Relaxed structures: Fd-3m Si(110) on Cc Cu2GeSe3(010)

2 cells of Si(110) on 1 of Cu2GeSe3(010), with [1-12] along [100]; the film is strained by +2.4% and +1.5% in the plane and −0.8% along its normal. The learned potential PET-MAD placed the film on the substrate, for up to three pairs of terminations. DFT then relaxed up to 6 Å on each side of the interface, with the rest of the substrate held and the rest of the film rigid, and the same atoms of each slab alone.

The interface (Cu16Ge8H4Se24Si48), relaxed in r2SCAN+rVV10:
100
Lattice="6.7544 0 0 2.2289 6.4211 0 0 0 60.48" pbc="T T F"
Se 4.342 0.842 7.293
Se 2.066 3.983 7.388
Ge 4.053 3.005 8.058
Cu 8.474 6.187 8.185
Cu 3.401 0.118 9.387
Se 1.08 0.874 9.532
Cu 7.79 3.293 9.464
Se 5.524 4.112 9.496
Ge 6.646 0.155 11.433
Se 4.372 0.816 11.473
Cu 4.47 3.204 11.459
Se 2.186 4.075 11.457
Cu 3.364 0 13.47
Se 1.094 0.86 13.462
Ge 7.739 3.352 13.487
Se 5.472 4.036 13.461
Cu 6.667 0.034 15.377
Se 4.432 0.865 15.417
Cu 4.404 3.244 15.444
Se 2.169 4.075 15.404
Ge 3.247 0.141 17.334
Se 0.981 0.826 17.36
Cu 7.855 3.211 17.35
Se 5.585 4.07 17.358
Cu 6.741 0 19.362
Se 4.471 0.86 19.354
Ge 4.362 3.352 19.378
Se 2.095 4.036 19.352
Cu 3.29 0.034 21.268
Se 1.054 0.865 21.308
Cu 7.782 3.244 21.335
Se 5.546 4.075 21.296
Ge 6.624 0.141 23.225
Cu 4.478 3.211 23.242
Se 4.358 0.826 23.251
Se 2.208 4.07 23.25
Cu 3.351 0.005 25.246
Se 5.471 4.043 25.236
Se 1.087 0.862 25.257
Ge 7.735 3.361 25.263
Cu 6.651 0.019 27.177
Se 4.419 0.867 27.201
Cu 4.404 3.246 27.211
Se 2.166 4.057 27.187
Se 1.086 0.902 29.099
Se 5.592 4.098 29.119
Ge 3.448 0.155 29.227
Cu 7.911 3.347 29.217
Si 2.292 4.166 30.972
Si 0.119 0.102 31.127
Si 4.67 1.043 31.124
Si 4.526 3.441 31.139
Si 3.5 0.198 32.996
Si 1.272 1.055 32.963
Si 1.283 3.442 32.966
Si 5.792 4.226 32.972
Si 0.141 0.205 34.871
Si 4.655 1.03 34.886
Si 4.626 3.425 34.876
Si 2.384 4.234 34.887
Si 3.513 0.209 36.787
Si 1.274 1.026 36.787
Si 1.251 3.42 36.787
Si 5.766 4.236 36.787
Si 0.136 0.209 38.691
Si 4.651 1.026 38.691
Si 4.628 3.42 38.691
Si 2.388 4.236 38.691
Si 3.513 0.209 40.595
Si 1.274 1.026 40.595
Si 1.251 3.42 40.595
Si 5.766 4.236 40.595
Si 0.136 0.209 42.499
Si 4.651 1.026 42.499
Si 4.628 3.42 42.499
Si 2.388 4.236 42.499
Si 3.513 0.209 44.403
Si 1.274 1.026 44.403
Si 1.251 3.42 44.403
Si 5.766 4.236 44.403
Si 0.136 0.209 46.307
Si 4.651 1.026 46.307
Si 4.628 3.42 46.307
Si 2.388 4.236 46.307
Si 3.513 0.208 48.204
Si 1.277 1.026 48.204
Si 1.251 3.418 48.204
Si 5.769 4.237 48.204
Si 0.135 0.203 50.099
Si 4.66 1.028 50.098
Si 4.627 3.414 50.099
Si 2.397 4.239 50.098
Si 3.502 0.193 51.966
Si 1.294 1.037 51.966
Si 1.239 3.404 51.966
Si 5.786 4.247 51.966
H 0.615 0.566 53.212
H 4.18 0.666 53.212
H 5.106 3.777 53.212
H 1.918 3.876 53.212

The strained slab of Fd-3m Si(110) alone (H4Si48), relaxed in r2SCAN+rVV10:
52
Lattice="6.7544 0 0 2.2289 6.4211 0 0 0 35.84" pbc="T T F"
Si 4.569 0.986 6.803
Si 2.307 4.197 6.805
Si 6.59 0.012 7.459
Si 4.328 3.222 7.459
Si 3.534 0.227 8.786
Si 1.332 1.074 8.837
Si 1.271 3.437 8.788
Si 5.824 4.285 8.837
Si 0.12 0.202 10.713
Si 4.636 1.021 10.713
Si 4.613 3.411 10.713
Si 2.376 4.232 10.714
Si 3.506 0.208 12.622
Si 1.266 1.025 12.622
Si 1.243 3.419 12.622
Si 5.758 4.235 12.622
Si 0.128 0.208 14.527
Si 4.643 1.025 14.526
Si 4.62 3.419 14.527
Si 2.381 4.235 14.526
Si 3.506 0.208 16.431
Si 1.266 1.025 16.43
Si 1.243 3.419 16.431
Si 5.758 4.235 16.43
Si 0.128 0.208 18.335
Si 4.643 1.025 18.335
Si 4.62 3.419 18.335
Si 2.381 4.235 18.335
Si 3.506 0.208 20.239
Si 1.266 1.025 20.239
Si 1.243 3.419 20.239
Si 5.758 4.235 20.239
Si 0.128 0.208 22.143
Si 4.643 1.025 22.143
Si 4.62 3.419 22.143
Si 2.381 4.235 22.143
Si 3.506 0.207 24.039
Si 1.27 1.025 24.04
Si 1.243 3.417 24.039
Si 5.761 4.236 24.04
Si 0.127 0.202 25.935
Si 4.652 1.027 25.934
Si 4.619 3.413 25.935
Si 2.389 4.238 25.934
Si 3.494 0.192 27.801
Si 1.286 1.036 27.802
Si 1.232 3.403 27.801
Si 5.778 4.246 27.802
H 0.607 0.565 29.048
H 4.173 0.665 29.048
H 5.098 3.776 29.048
H 1.91 3.875 29.048
